Relaxed structures: P4/mmm SrNb4O6(001) on I4/mmm Sr3Ti2O7(001)

4 cells of SrNb4O6(001) on 5 of Sr3Ti2O7(001), with [010] along [2-10]; the film is strained by +4.7% and +4.7% in the plane and −2.7% along its normal. The learned potential PET-MAD placed the film on the substrate, for up to three pairs of terminations. DFT then relaxed up to 6 Å on each side of the interface, with the rest of the substrate held and the rest of the film rigid, and the same atoms of each slab alone.

The interface (32 Nb, 118 O, 38 Sr and 20 Ti atoms), relaxed in r2SCAN+rVV10:
208
Lattice="3.896 7.7921 0 -7.7921 3.896 0 0 0 48" pbc="T T F"
O -3.9 3.893 6.953
O -0.004 3.893 6.953
O -3.9 7.789 6.953
O -0.004 7.789 6.953
O 3.892 7.789 6.953
Sr -1.94 1.952 7.154
Sr -5.836 5.848 7.154
Sr -1.94 5.848 7.154
Sr 1.956 5.848 7.154
Sr -1.94 9.744 7.154
O -0.001 1.946 8.902
Ti -7.787 3.898 8.862
O -5.845 3.894 8.902
Ti -3.891 3.898 8.862
O -1.949 3.894 8.902
Ti 0.005 3.898 8.862
O 1.947 3.894 8.902
O -3.897 5.842 8.902
O -0.001 5.842 8.902
Ti -3.891 7.794 8.862
O -1.949 7.79 8.902
Ti 0.005 7.794 8.862
O 1.947 7.79 8.902
O -3.897 9.738 8.902
O -0.001 9.738 8.902
Sr -1.943 1.949 10.885
O -3.898 3.894 10.87
O -0.002 3.894 10.87
Sr -5.839 5.845 10.885
Sr -1.943 5.845 10.885
Sr 1.953 5.845 10.885
O -3.898 7.79 10.87
O -0.002 7.79 10.87
O 3.894 7.79 10.87
Sr -1.943 9.741 10.885
Ti 0 0 12.839
O -3.896 1.948 12.81
O 0 1.948 12.81
O -5.844 3.896 12.81
Ti -3.896 3.896 12.839
O -1.948 3.896 12.81
Ti 0 3.896 12.839
O 1.948 3.896 12.81
O -3.896 5.844 12.81
O 0 5.844 12.81
Ti -3.896 7.792 12.839
O -1.948 7.792 12.81
Ti 0 7.792 12.839
O 1.948 7.792 12.81
O -3.896 9.74 12.81
Sr -1.948 1.948 14.607
Sr -5.844 5.844 14.607
Sr -1.948 5.844 14.607
Sr 1.948 5.844 14.607
Sr -1.948 9.74 14.607
O 0 0 14.796
O -3.896 3.896 14.796
O 0 3.896 14.796
O -3.896 7.792 14.796
O 0 7.792 14.796
O -1.948 1.948 17.082
O -5.844 5.844 17.082
O -1.948 5.844 17.082
O 1.948 5.844 17.082
O -1.948 9.74 17.082
Sr 0 0 17.271
Sr -3.896 3.896 17.271
Sr 0 3.896 17.271
Sr -3.896 7.792 17.271
Sr 0 7.792 17.271
Ti -1.948 1.948 19.039
Ti -5.844 5.844 19.039
Ti -1.948 5.844 19.039
Ti 1.948 5.844 19.039
Ti -1.948 9.74 19.039
O -3.896 1.948 19.068
O 0 1.948 19.068
O -5.844 3.896 19.068
O -1.948 3.896 19.068
O 1.948 3.896 19.068
O -3.896 5.844 19.068
O 0 5.844 19.068
O -1.948 7.792 19.068
O 1.948 7.792 19.068
O -3.896 9.74 19.068
O -1.947 1.949 20.92
Sr -7.779 3.9 21.008
Sr -3.912 3.885 21.007
Sr -0.011 3.915 21.007
O 1.966 5.801 21.048
O -1.964 5.886 21.048
Sr -3.895 7.794 21.043
Sr 0.006 7.775 21.009
O -1.99 9.724 21.048
O -5.8 5.862 21.05
O 0.004 1.988 22.809
O -1.986 3.9 22.807
O 1.986 7.789 22.808
O -0.003 9.704 22.808
Ti -1.951 1.947 22.891
O 1.975 3.949 23.046
Ti -2.023 5.831 23.021
Ti -5.858 5.912 23.013
O -3.948 5.87 23.044
Ti 2.016 5.855 23.021
O -1.969 7.739 23.042
O -3.841 9.717 23.043
Ti -1.938 9.666 23.023
O -5.844 3.899 23.1
O 0.003 5.844 23.099
Sr 0.03 0.218 24.682
O -1.948 1.948 24.722
Sr -3.926 3.681 24.681
Sr -0.216 3.923 24.679
Sr 0.216 7.761 24.684
O -2.196 5.505 25.004
O -6.184 6.096 25.009
O 2.198 6.182 25.004
O -1.61 9.491 25.004
Sr -3.906 7.789 25.119
O 0.017 0.845 27.093
O -3.903 3.05 27.088
O -0.84 3.911 27.09
O 1.974 4.655 27.12
O -4.649 5.868 27.116
O -1.96 7.032 27.118
O 0.852 7.78 27.093
O -3.132 9.726 27.121
Nb 1.175 2.65 27.151
Nb -2.649 5.067 27.154
Nb 2.655 6.621 27.154
Nb -1.173 9.037 27.153
Nb 0.003 0.974 29.094
O -1.943 1.947 29.149
Nb -3.879 2.938 29.088
Nb -0.957 3.889 29.09
Nb 1.942 4.858 29.142
Nb -4.841 5.824 29.14
Nb -1.927 6.838 29.143
Nb 0.98 7.792 29.092
Nb -2.927 9.752 29.146
O -5.838 3.895 29.203
O 0.004 5.843 29.204
O -3.89 7.791 29.235
O -0.012 0.939 31.224
O -3.872 2.928 31.223
Nb 0.96 2.865 31.216
O -0.952 3.891 31.224
O 1.943 4.836 31.24
Nb -2.884 4.856 31.216
O -4.851 5.845 31.238
O -1.928 6.823 31.24
Nb 2.864 6.819 31.213
O 0.953 7.822 31.225
Nb -0.976 8.81 31.219
O -2.942 9.766 31.241
Nb 0.001 1.015 33.305
O -1.963 1.938 33.266
Nb -3.895 2.963 33.305
O -5.859 3.886 33.266
Nb -0.954 3.864 33.304
Nb 1.949 4.911 33.305
Nb -4.85 5.812 33.304
O -0.015 5.834 33.266
Nb -1.947 6.859 33.305
O -3.911 7.782 33.266
Nb 0.994 7.76 33.304
Nb -2.902 9.708 33.304
Nb 0.951 2.908 35.182
Nb -2.945 4.856 35.182
Nb 2.899 6.804 35.182
Nb -0.997 8.752 35.182
O -0.005 0.947 35.406
O -3.901 2.895 35.406
O -0.991 3.899 35.409
O 1.943 4.843 35.406
O -4.887 5.848 35.409
O -1.953 6.791 35.406
O 0.957 7.796 35.409
O -2.939 9.744 35.409
Sr -1.866 1.982 36.915
Sr -5.761 3.93 36.915
Sr 0.083 5.878 36.915
Sr -3.813 7.826 36.915
O 0.803 2.844 37.269
O -3.093 4.792 37.269
O 2.751 6.74 37.269
O -1.145 8.688 37.269
O 0.045 0.905 39.152
O -3.851 2.853 39.152
Nb 1.114 3.011 39.153
O -0.956 4.049 39.167
O 1.993 4.801 39.152
Nb -2.782 4.96 39.153
O -4.852 5.997 39.167
O -1.903 6.749 39.152
Nb 3.062 6.908 39.153
O 0.992 7.945 39.167
Nb -0.834 8.856 39.153
O -2.904 9.893 39.167
Sr -1.719 2.113 40.609
Sr -5.615 4.061 40.609
Sr 0.229 6.009 40.609
Sr -3.667 7.957 40.609
O 0.711 2.759 41.001
O -3.185 4.707 41.001
O 2.659 6.655 41.001
O -1.237 8.603 41.001

The strained slab of P4/mmm SrNb4O6(001) alone (32 Nb, 48 O and 8 Sr atoms), relaxed in r2SCAN+rVV10:
88
Lattice="3.896 7.7921 0 -7.7921 3.896 0 0 0 28" pbc="T T F"
O 0.031 0.984 7.078
O -3.865 2.932 7.078
O -0.942 3.91 7.078
O 1.979 4.88 7.078
O -4.839 5.858 7.078
O -1.917 6.828 7.078
O 1.006 7.806 7.078
O -2.89 9.754 7.078
Nb 1.003 2.936 7.19
Nb -2.893 4.883 7.192
Nb 2.95 6.832 7.192
Nb -0.946 8.78 7.19
Nb 0.033 0.993 9.07
Nb -3.864 2.939 9.071
Nb -0.937 3.905 9.07
Nb 1.98 4.887 9.07
Nb -4.835 5.854 9.071
Nb -1.915 6.837 9.07
Nb 1.009 7.802 9.071
Nb -2.885 9.748 9.071
O -1.919 1.96 9.18
O -5.814 3.908 9.18
O 0.03 5.856 9.18
O -3.866 7.804 9.18
O 0.03 0.969 11.209
O -3.866 2.917 11.209
Nb 0.984 2.926 11.211
O -0.952 3.922 11.209
Nb -2.912 4.874 11.213
O 1.978 4.865 11.209
O -4.848 5.87 11.209
O -1.918 6.813 11.209
Nb 2.932 6.822 11.213
O 0.996 7.818 11.209
Nb -0.965 8.77 11.211
O -2.901 9.766 11.209
O -1.941 1.949 13.236
O -5.837 3.897 13.236
O 0.007 5.845 13.236
O -3.889 7.793 13.236
Nb 0.023 1.026 13.275
Nb -3.873 2.974 13.275
Nb -0.932 3.874 13.275
Nb 1.971 4.922 13.275
Nb -4.828 5.822 13.275
Nb -1.925 6.87 13.275
Nb 1.016 7.77 13.275
Nb -2.88 9.719 13.275
Nb 0.973 2.918 15.152
Nb -2.923 4.867 15.152
Nb 2.921 6.814 15.152
Nb -0.975 8.762 15.152
O 0.017 0.958 15.377
O -3.879 2.906 15.377
O -0.969 3.91 15.379
O 1.965 4.854 15.377
O -4.865 5.858 15.379
O -1.931 6.802 15.377
O 0.979 7.806 15.379
O -2.917 9.754 15.379
Sr -1.843 1.993 16.886
Sr -5.739 3.941 16.886
Sr 0.105 5.889 16.886
Sr -3.792 7.837 16.886
O 0.825 2.854 17.24
O -3.071 4.802 17.24
O 2.773 6.75 17.24
O -1.123 8.698 17.24
O 0.067 0.916 19.122
O -3.829 2.864 19.122
Nb 1.136 3.022 19.123
O -0.934 4.06 19.137
O 2.015 4.812 19.122
Nb -2.76 4.97 19.123
O -4.83 6.008 19.137
O -1.881 6.76 19.122
Nb 3.084 6.918 19.123
O 1.014 7.956 19.137
Nb -0.812 8.866 19.123
O -2.882 9.904 19.137
Sr -1.697 2.124 20.58
Sr -5.593 4.072 20.58
Sr 0.251 6.02 20.58
Sr -3.645 7.968 20.58
O 0.733 2.77 20.971
O -3.163 4.718 20.971
O 2.681 6.666 20.971
O -1.215 8.614 20.971

The interface (32 Nb, 118 O, 38 Sr and 20 Ti atoms), relaxed in r2SCAN+rVV10:
208
Lattice="3.896 7.7921 0 -7.7921 3.896 0 0 0 48" pbc="T T F"
O -3.9 3.893 6.884
O -0.004 3.893 6.884
O -3.9 7.789 6.884
O -0.004 7.789 6.884
O 3.892 7.789 6.884
Sr -1.94 1.952 7.084
Sr -5.836 5.848 7.084
Sr -1.94 5.848 7.084
Sr 1.956 5.848 7.084
Sr -1.94 9.744 7.084
O -0.001 1.946 8.833
Ti -7.787 3.898 8.793
O -5.845 3.894 8.832
Ti -3.891 3.898 8.793
O -1.949 3.894 8.832
Ti 0.005 3.898 8.793
O 1.947 3.894 8.832
O -3.897 5.842 8.833
O -0.001 5.842 8.833
Ti -3.891 7.794 8.793
O -1.949 7.79 8.832
Ti 0.005 7.794 8.793
O 1.947 7.79 8.832
O -3.897 9.738 8.833
O -0.001 9.738 8.833
Sr -1.943 1.949 10.815
O -3.898 3.894 10.8
O -0.002 3.894 10.8
Sr -5.839 5.845 10.815
Sr -1.943 5.845 10.815
Sr 1.953 5.845 10.815
O -3.898 7.79 10.8
O -0.002 7.79 10.8
O 3.894 7.79 10.8
Sr -1.943 9.741 10.815
O -3.896 1.948 12.74
O 0 1.948 12.74
O -5.844 3.896 12.74
O -1.948 3.896 12.74
O 1.948 3.896 12.74
O -3.896 5.844 12.74
O 0 5.844 12.74
O -1.948 7.792 12.74
O 1.948 7.792 12.74
O -3.896 9.74 12.74
Ti 0 0 12.77
Ti -3.896 3.896 12.77
Ti 0 3.896 12.77
Ti -3.896 7.792 12.77
Ti 0 7.792 12.77
Sr -1.948 1.948 14.538
Sr -5.844 5.844 14.538
Sr -1.948 5.844 14.538
Sr 1.948 5.844 14.538
Sr -1.948 9.74 14.538
O 0 0 14.726
O -3.896 3.896 14.726
O 0 3.896 14.726
O -3.896 7.792 14.726
O 0 7.792 14.726
O -1.948 1.948 17.013
O -5.844 5.844 17.013
O -1.948 5.844 17.013
O 1.948 5.844 17.013
O -1.948 9.74 17.013
Sr 0 0 17.201
Sr -3.896 3.896 17.201
Sr 0 3.896 17.201
Sr -3.896 7.792 17.201
Sr 0 7.792 17.201
O -3.896 1.948 18.999
Ti -1.948 1.948 18.97
O 0 1.948 18.999
O -5.844 3.896 18.999
O -1.948 3.896 18.999
O 1.948 3.896 18.999
Ti -5.844 5.844 18.97
O -3.896 5.844 18.999
Ti -1.948 5.844 18.97
O 0 5.844 18.999
Ti 1.948 5.844 18.97
O -1.948 7.792 18.999
O 1.948 7.792 18.999
O -3.896 9.74 18.999
Ti -1.948 9.74 18.97
Sr -7.783 3.893 20.926
Sr -3.896 3.912 20.925
Sr 0.016 3.878 20.934
O -5.84 5.842 20.933
Sr -3.91 7.785 20.911
Sr -0.006 7.798 20.922
O -1.954 1.963 20.994
O -1.938 5.84 20.973
O 1.936 5.847 20.968
O -1.935 9.73 20.97
O -5.844 3.881 22.836
Ti -1.924 1.934 22.926
O 0.011 1.909 22.911
O 1.924 3.879 22.891
Ti -5.83 5.788 22.927
O -3.872 5.843 22.868
Ti 1.884 5.846 22.911
Ti -1.924 5.872 22.912
O -0.022 5.869 22.901
O -1.949 7.829 22.916
O 1.927 7.784 22.941
Ti -1.926 9.772 22.912
O -3.875 1.987 22.98
O -1.891 3.906 23.024
O -3.915 9.743 22.95
Sr -3.993 7.835 24.486
Sr -3.924 11.57 24.642
Sr 0.089 3.724 24.685
Sr -3.728 4.001 24.676
Sr -0.06 7.892 24.669
O -5.749 5.739 24.834
O 1.788 5.743 24.917
O -1.824 1.855 24.985
O -2.012 6.037 24.955
O -1.939 9.863 24.963
Sr -2.605 6.784 27.203
O 3.377 6.932 27.237
O -0.437 8.044 27.212
Sr -5.447 2.985 27.26
O -3.071 4.099 27.285
Sr 0.957 5.741 27.264
Sr -1.303 1.537 27.358
O 0.768 3.23 27.355
O -6.676 4.57 28.821
O -1.167 5.71 28.835
O -4.324 6.211 28.816
O -2.62 9.116 28.814
Nb -6.173 6.398 28.922
Nb -4.247 10.134 29.029
Nb -2.371 4.214 29.077
O 2.266 4.859 29.142
Nb -0.282 8.392 29.129
O 1.502 7.701 29.209
O -3.878 2.466 29.273
O -1.104 2.905 29.351
O 1.351 2.716 30.774
O -2.948 4.621 30.81
O -0.904 7.956 30.822
O -4.179 10.641 30.82
Sr 0.433 5.395 31.221
Sr -3.458 7.254 31.19
Sr -1.435 1.433 31.312
Sr -5.432 3.504 31.263
O -3.493 2.487 32.734
O -0.58 3.492 32.733
O -7.389 4.436 32.734
O -4.476 5.44 32.733
O -1.545 6.384 32.734
O 1.368 7.388 32.733
O -5.441 8.332 32.734
O -2.528 9.336 32.733
Nb -2.535 4.448 32.956
Nb -6.431 6.396 32.956
Nb -0.587 8.344 32.956
Nb -4.483 10.292 32.956
Nb -3.485 2.553 34.835
Nb -0.545 3.454 34.836
Nb -7.381 4.501 34.835
Nb -4.441 5.402 34.836
Nb -1.537 6.449 34.835
Nb 1.403 7.351 34.836
Nb -5.433 8.397 34.835
Nb -2.493 9.299 34.836
O -1.554 1.528 34.878
O -5.45 3.476 34.878
O 0.394 5.424 34.878
O -3.502 7.372 34.878
O -3.488 2.488 36.92
O -0.577 3.496 36.921
O -7.384 4.436 36.92
Nb -2.538 4.447 36.926
O -4.473 5.444 36.921
Nb -6.434 6.395 36.926
O -1.54 6.384 36.92
O 1.371 7.392 36.921
O -5.436 8.332 36.92
Nb -0.59 8.343 36.926
O -2.525 9.34 36.921
Nb -4.486 10.291 36.926
O -1.545 1.53 38.956
O -5.441 3.478 38.956
O 0.403 5.426 38.956
O -3.493 7.374 38.956
Nb -3.494 2.531 39.078
Nb -0.549 3.455 39.076
Nb -7.39 4.479 39.078
Nb -4.445 5.404 39.076
Nb -1.546 6.428 39.078
Nb 1.4 7.352 39.076
Nb -5.442 8.376 39.078
Nb -2.497 9.3 39.076
Nb -2.525 4.456 40.954
Nb -6.421 6.404 40.954
Nb -0.577 8.352 40.954
Nb -4.473 10.3 40.954
O -3.492 2.506 41.079
O -0.567 3.481 41.078
O -7.388 4.454 41.079
O -4.463 5.429 41.078
O -1.544 6.402 41.079
O 1.382 7.377 41.078
O -5.44 8.35 41.079
O -2.514 9.325 41.078

The strained slab of P4/mmm SrNb4O6(001) alone (32 Nb, 48 O and 8 Sr atoms), relaxed in r2SCAN+rVV10:
88
Lattice="3.896 7.7921 0 -7.7921 3.896 0 0 0 26.88" pbc="T T F"
O -2.808 4.743 6.456
O -6.454 5.942 6.455
O 3.036 6.692 6.455
O -0.611 7.888 6.456
Sr -1.105 1.378 6.827
Sr -5.162 3.812 6.827
Sr 0.682 5.759 6.828
Sr -3.054 7.222 6.828
O -3.298 2.445 8.056
O -0.432 3.589 8.059
O -5.245 8.29 8.057
O -2.38 9.434 8.057
Nb -2.223 4.444 8.254
Nb -6.167 6.532 8.254
Nb -0.322 8.48 8.254
Nb -4.171 10.288 8.254
O -7.22 4.303 8.456
O -4.404 5.595 8.455
O -1.376 6.249 8.457
O 1.439 7.543 8.456
O 1.241 2.62 10.118
O -2.543 4.223 10.118
O -0.709 8.464 10.118
O -4.489 10.068 10.118
Sr -1.434 1.535 10.491
Sr -5.335 3.493 10.491
Sr 0.51 5.44 10.491
Sr -3.383 7.379 10.491
O -3.456 2.472 12.003
O -0.543 3.476 12.002
O -7.352 4.42 12.003
O -4.439 5.424 12.002
O -1.508 6.368 12.003
O 1.405 7.372 12.002
O -5.404 8.316 12.003
O -2.491 9.32 12.002
Nb -2.498 4.432 12.225
Nb -6.394 6.38 12.225
Nb -0.55 8.329 12.225
Nb -4.446 10.277 12.225
O -1.516 1.513 14.147
Nb -3.447 2.537 14.104
Nb -0.508 3.439 14.105
O -5.412 3.461 14.147
Nb -7.343 4.485 14.104
Nb -4.404 5.387 14.105
O 0.432 5.409 14.147
Nb -1.499 6.433 14.104
Nb 1.44 7.335 14.105
O -3.464 7.357 14.147
Nb -5.395 8.381 14.104
Nb -2.456 9.283 14.105
O -3.45 2.473 16.189
O -0.54 3.48 16.19
O -7.346 4.421 16.189
Nb -2.501 4.432 16.195
O -4.436 5.428 16.19
Nb -6.397 6.38 16.195
O -1.502 6.369 16.189
O 1.408 7.376 16.19
O -5.398 8.317 16.189
Nb -0.553 8.328 16.195
O -2.488 9.324 16.19
Nb -4.449 10.276 16.195
O -1.508 1.514 18.225
O -5.404 3.462 18.225
O 0.44 5.41 18.225
O -3.456 7.358 18.225
Nb -3.456 2.516 18.347
Nb -0.511 3.44 18.346
Nb -7.352 4.464 18.347
Nb -4.407 5.388 18.346
Nb -1.508 6.412 18.347
Nb 1.437 7.336 18.346
Nb -5.404 8.36 18.347
Nb -2.459 9.284 18.346
Nb -2.487 4.441 20.224
Nb -6.383 6.389 20.224
Nb -0.539 8.337 20.224
Nb -4.435 10.285 20.224
O -3.455 2.49 20.348
O -0.529 3.465 20.347
O -7.351 4.439 20.348
O -4.425 5.413 20.347
O -1.507 6.386 20.348
O 1.419 7.361 20.347
O -5.403 8.335 20.348
O -2.477 9.309 20.347
